Relaxed structures: Pnma YScO3(001) on Pm-3m Ca3PN(110)

2 cells of YScO3(001) on 3 of Ca3PN(110), with [010] along [1-11]; the film is strained by +3.1% and +0.7% in the plane and −1.3% along its normal. The learned potential PET-MAD placed the film on the substrate, for up to three pairs of terminations. DFT then relaxed up to 6 Å on each side of the interface, with the rest of the substrate held and the rest of the film rigid, and the same atoms of each slab alone.

The interface (63 Ca, 21 N, 84 O, 21 P, 28 Sc and 28 Y atoms), relaxed in r2SCAN+rVV10:
245
Lattice="4.6974 6.6432 0 -9.3948 6.6432 0 0 0 56" pbc="T T F"
Ca -7.052 5.434 7.227
Ca -2.354 5.434 7.227
Ca 2.343 5.434 7.227
Ca -0.003 3.083 8.262
N -2.353 3.471 8.287
N 2.345 3.471 8.287
Ca -4.7 9.726 8.262
Ca -0.003 9.726 8.262
N -2.353 10.114 8.287
P -4.705 6.525 8.573
P -0.007 6.525 8.573
P -4.705 13.168 8.573
Ca -7.046 8.063 9.75
Ca -2.349 8.063 9.75
Ca 2.348 8.064 9.75
Ca -2.349 4.696 10.254
Ca 2.348 4.696 10.254
Ca -2.349 11.339 10.254
N -7.048 6.624 11.643
N -2.351 6.624 11.643
N 2.346 6.624 11.643
Ca 0 0.044 11.654
P -0.007 3.273 11.716
Ca -4.698 6.687 11.654
Ca 0 6.687 11.654
P -4.704 9.916 11.716
P -0.007 9.916 11.716
Ca -2.349 1.661 13.297
Ca -7.046 4.982 13.297
Ca -2.349 4.982 13.297
Ca 2.349 4.982 13.297
Ca -7.046 8.304 13.297
Ca -2.349 8.304 13.297
P 0 0 14.958
Ca -4.697 3.322 14.958
N -2.349 3.322 14.958
Ca 0 3.322 14.958
N 2.349 3.322 14.958
P -4.697 6.643 14.958
P 0 6.643 14.958
Ca -4.697 9.965 14.958
N -2.349 9.965 14.958
Ca -2.349 1.661 16.619
Ca -7.046 4.982 16.619
Ca -2.349 4.982 16.619
Ca 2.349 4.982 16.619
Ca -7.046 8.304 16.619
Ca -2.349 8.304 16.619
Ca 0 0 18.28
P -4.697 3.322 18.28
P 0 3.322 18.28
N -7.046 6.643 18.28
Ca -4.697 6.643 18.28
N -2.349 6.643 18.28
Ca 0 6.643 18.28
N 2.349 6.643 18.28
P -4.697 9.965 18.28
Ca -2.349 1.661 19.941
Ca -7.046 4.982 19.941
Ca -2.349 4.982 19.941
Ca 2.349 4.982 19.941
Ca -7.046 8.304 19.941
Ca -2.349 8.304 19.941
P 0 0 21.601
Ca -4.697 3.322 21.601
N -2.349 3.322 21.601
Ca 0 3.322 21.601
N 2.349 3.322 21.601
P -4.697 6.643 21.601
P 0 6.643 21.601
Ca -4.697 9.965 21.601
N -2.349 9.965 21.601
Ca -2.349 1.661 23.262
Ca -7.046 4.982 23.262
Ca -2.349 4.982 23.262
Ca 2.349 4.982 23.262
Ca -7.046 8.304 23.262
Ca -2.349 8.304 23.262
P 0.088 3.16 24.716
Ca -0.017 0.088 24.827
P -4.706 3.346 24.806
P -4.821 9.865 24.837
Ca 0.022 6.92 24.865
N -2.327 6.609 24.965
N 2.361 6.601 24.956
Ca -4.686 6.505 25.069
N -7.073 6.566 25.067
Ca -1.779 4.68 26.275
Ca -2.742 11.239 26.286
Ca 2.231 4.662 26.385
Ca 2.432 8.075 26.798
Ca -2.37 8.091 26.877
Ca -7.079 8.162 26.873
P 0.017 6.81 27.834
Ca -4.595 3.312 27.936
N -2.244 3.465 28.135
N -2.245 10.159 28.228
P -4.814 13.066 28.348
N 2.108 3.354 28.465
P -4.455 6.776 28.541
Ca -4.589 9.751 28.831
Ca -0.207 2.605 28.97
Ca -2.026 5.449 29.199
Ca -6.891 5.548 29.201
Ca 1.984 5.484 29.272
O -1.268 2.507 31.15
O -3.821 9.436 31.06
O -6.309 5.443 31.34
O 1.424 6.082 31.345
O -1.459 5.246 31.38
Y -4.301 7.12 31.518
Y -1.81 9.922 31.846
Sc -0.321 6.899 31.941
Sc -2.814 3.657 31.99
Y 3.323 7.103 31.961
O -6.098 8.25 32.017
Sc -7.518 6.807 32.193
Sc -5.32 10.208 32.171
Y 0.227 3.855 32.277
O 0.345 8.887 32.374
O -4.521 12.166 32.522
O -2.31 7.72 32.759
O -3.903 5.213 32.944
O 0.556 1.696 33.006
O 2.281 4.038 33.111
O -1.712 3.52 33.668
O -0.021 5.97 33.693
O -4.698 9.587 33.925
O -2.024 10.43 33.948
O -6.832 6.575 33.99
O 2.602 7.232 33.995
Y -2.1 5.613 34.496
Y -6.787 8.789 34.491
Sc -5.31 5.297 34.565
Sc -3.011 8.636 34.613
Sc -0.597 1.985 34.743
Sc 1.785 5.313 34.671
Y 0.815 8.417 34.77
Y -3.822 11.716 34.808
O 0.814 3.455 35.324
O -3.912 6.818 35.277
O -4.244 3.82 35.65
O -1.24 8.036 35.626
O -9.004 7.158 35.746
O -5.934 11.5 35.737
O -1.882 2.166 36.3
O -6.58 5.487 36.3
O 1.13 6.426 36.301
O -3.568 9.748 36.301
O -1.529 5.115 36.63
O -6.227 8.436 36.63
Y 3.191 6.757 37.192
Y -1.506 10.078 37.192
Sc -2.974 3.646 37.323
Sc -7.671 6.968 37.323
Sc -0.624 6.969 37.323
Sc -5.322 10.291 37.323
Y 0.255 3.858 37.454
Y -4.442 7.18 37.454
O 0.281 8.818 38.016
O -4.417 12.139 38.016
O 0.633 1.804 38.348
O 2.318 4.188 38.346
O -4.064 5.125 38.348
O -2.379 7.509 38.346
O -1.718 3.463 38.972
O -0.031 5.849 38.972
O -6.416 6.785 38.972
O -4.729 9.17 38.972
O 2.629 7.157 39.303
O -2.069 10.479 39.303
Y -2.093 5.519 39.866
Y -6.791 8.841 39.866
Sc -0.626 1.985 39.995
Sc -5.323 5.306 39.995
Sc 1.723 5.309 39.994
Sc -2.974 8.63 39.994
Y 0.844 8.417 40.124
Y -3.854 11.739 40.124
O 0.818 3.454 40.688
O -3.88 6.776 40.688
O -4.232 3.827 41.02
O -8.93 7.149 41.02
O -1.22 8.087 41.018
O -5.918 11.408 41.018
O -1.882 2.166 41.644
O -6.58 5.487 41.644
O 1.13 6.426 41.645
O -3.568 9.748 41.645
O -1.529 5.115 41.974
O -6.227 8.436 41.974
Y 3.191 6.757 42.536
Y -1.506 10.078 42.536
Sc -2.974 3.646 42.667
Sc -7.671 6.968 42.667
Sc -0.624 6.969 42.668
Sc -5.322 10.291 42.668
Y 0.255 3.858 42.798
Y -4.442 7.18 42.798
O 0.281 8.818 43.36
O -4.417 12.139 43.36
O 0.633 1.804 43.692
O 2.318 4.188 43.691
O -4.064 5.125 43.692
O -2.379 7.509 43.691
O -1.692 3.493 44.293
O -0.052 5.815 44.295
O -6.39 6.815 44.293
O -4.749 9.137 44.295
O 2.624 7.162 44.641
O -2.074 10.484 44.641
Y -2.105 5.525 45.201
Y -6.803 8.846 45.201
Sc -0.667 1.99 45.322
Sc -5.365 5.312 45.322
Sc 1.705 5.343 45.325
Sc -2.993 8.665 45.325
Y 0.85 8.412 45.522
Y -3.847 11.733 45.522
O 0.834 3.446 45.995
O -3.864 6.767 45.995
O -4.172 3.886 46.26
O -8.869 7.208 46.26
O -1.252 8.008 46.26
O -5.949 11.33 46.26
O -1.953 2.208 46.942
O -6.651 5.529 46.942
O 1.072 6.483 46.943
O -3.625 9.805 46.943
O -1.495 5.089 47.676
O -6.192 8.411 47.676
Y 3.146 6.796 47.937
Y -1.552 10.118 47.937
Sc -3.181 3.735 47.986
Sc -7.879 7.057 47.986
Sc -0.778 7.134 47.99
Sc -5.476 10.456 47.99
Y 0.391 3.758 48.065
Y -4.306 7.079 48.065
O 0.263 8.83 48.454
O -4.434 12.151 48.454
O 0.152 1.695 48.75
O -4.545 5.016 48.75
O 2.255 4.668 48.752
O -2.442 7.989 48.752

The strained slab of Pnma YScO3(001) alone (84 O, 28 Sc and 28 Y atoms), relaxed in r2SCAN+rVV10:
140
Lattice="4.6974 6.6432 0 -9.3948 6.6432 0 0 0 30.72" pbc="T T F"
O -1.436 2.277 6.607
O -6.058 5.57 6.61
O 1.17 5.963 6.607
O -3.476 9.221 6.61
O -1.598 5.155 6.853
Y -4.218 7.007 7.173
O -6.032 8.29 7.209
Y 3.058 6.846 7.27
Y -1.608 10.144 7.305
Sc -2.773 3.546 7.383
Sc -7.444 6.818 7.446
Sc -0.472 6.798 7.382
Sc -5.116 10.111 7.445
Y 0.248 3.848 7.494
O -4.45 12.154 7.614
O 0.25 8.831 7.697
O 0.705 1.754 8.374
O 2.375 4.116 8.374
O -3.995 5.077 8.406
O -2.324 7.441 8.405
O -1.723 3.432 9.079
O -0.015 5.849 9.08
O -6.747 6.581 9.258
O 2.605 7.165 9.339
O -4.659 9.534 9.258
O -2.025 10.438 9.365
Y -6.767 8.809 9.818
Y -2.113 5.52 9.865
Sc -0.561 1.947 10.04
Sc 1.772 5.246 10.038
Sc -5.296 5.298 10.031
Sc -2.967 8.594 10.029
Y 0.867 8.393 10.188
Y -3.808 11.7 10.173
O 0.858 3.418 10.702
O -3.913 6.791 10.689
O -4.227 3.8 11.05
O -1.198 8.084 11.049
O -8.979 7.116 11.088
O -5.907 11.46 11.087
O -1.872 2.149 11.675
O -6.569 5.471 11.675
O 1.14 6.41 11.675
O -3.557 9.732 11.675
O -1.519 5.099 12.004
O -6.216 8.42 12.004
Y 3.202 6.74 12.566
Y -1.495 10.062 12.566
Sc -2.963 3.63 12.697
Sc -7.661 6.951 12.697
Sc -0.614 6.953 12.698
Sc -5.311 10.274 12.698
Y 0.265 3.842 12.829
Y -4.432 7.163 12.829
O 0.291 8.801 13.391
O -4.406 12.123 13.391
O 0.644 1.787 13.722
O 2.329 4.171 13.721
O -4.054 5.109 13.722
O -2.369 7.493 13.721
O -1.708 3.447 14.346
O -0.021 5.832 14.346
O -6.405 6.768 14.346
O -4.718 9.154 14.346
O 2.639 7.141 14.678
O -2.058 10.462 14.678
Y -2.083 5.503 15.241
Y -6.78 8.824 15.241
Sc -0.615 1.968 15.37
Sc -5.313 5.29 15.37
Sc 1.734 5.292 15.369
Sc -2.964 8.614 15.369
Y 0.854 8.401 15.499
Y -3.844 11.723 15.499
O 0.828 3.438 16.063
O -3.869 6.76 16.063
O -4.222 3.811 16.394
O -8.919 7.132 16.394
O -1.21 8.07 16.393
O -5.907 11.392 16.393
O -1.872 2.149 17.019
O -6.569 5.471 17.019
O 1.14 6.41 17.02
O -3.557 9.732 17.02
O -1.519 5.099 17.349
O -6.216 8.42 17.349
Y 3.202 6.74 17.911
Y -1.495 10.062 17.911
Sc -2.963 3.63 18.042
Sc -7.661 6.951 18.042
Sc -0.614 6.953 18.042
Sc -5.311 10.274 18.042
Y 0.265 3.842 18.173
Y -4.432 7.163 18.173
O 0.291 8.801 18.735
O -4.406 12.123 18.735
O 0.644 1.787 19.067
O 2.329 4.171 19.065
O -4.054 5.109 19.067
O -2.369 7.493 19.065
O -1.682 3.477 19.668
O -0.042 5.799 19.67
O -6.379 6.798 19.668
O -4.739 9.12 19.67
O 2.634 7.146 20.016
O -2.063 10.468 20.016
Y -2.095 5.508 20.576
Y -6.792 8.83 20.576
Sc -0.657 1.974 20.697
Sc -5.354 5.295 20.697
Sc 1.715 5.327 20.7
Sc -2.982 8.648 20.7
Y 0.861 8.395 20.897
Y -3.837 11.717 20.897
O 0.844 3.429 21.37
O -3.853 6.751 21.37
O -4.161 3.87 21.635
O -8.859 7.192 21.635
O -1.241 7.992 21.634
O -5.939 11.313 21.634
O -1.943 2.192 22.316
O -6.64 5.513 22.316
O 1.083 6.467 22.318
O -3.615 9.789 22.318
O -1.484 5.073 23.05
O -6.181 8.395 23.05
Y 3.156 6.78 23.311
Y -1.541 10.102 23.311
Sc -3.171 3.719 23.361
Y 0.402 3.741 23.439
Sc -7.868 7.041 23.361
Y -4.296 7.063 23.439
Sc -0.768 7.118 23.365
Sc -5.465 10.439 23.365
O 0.273 8.813 23.828
O -4.424 12.135 23.828
O 0.163 1.679 24.124
O 2.266 4.652 24.127
O -4.535 5 24.124
O -2.432 7.973 24.127
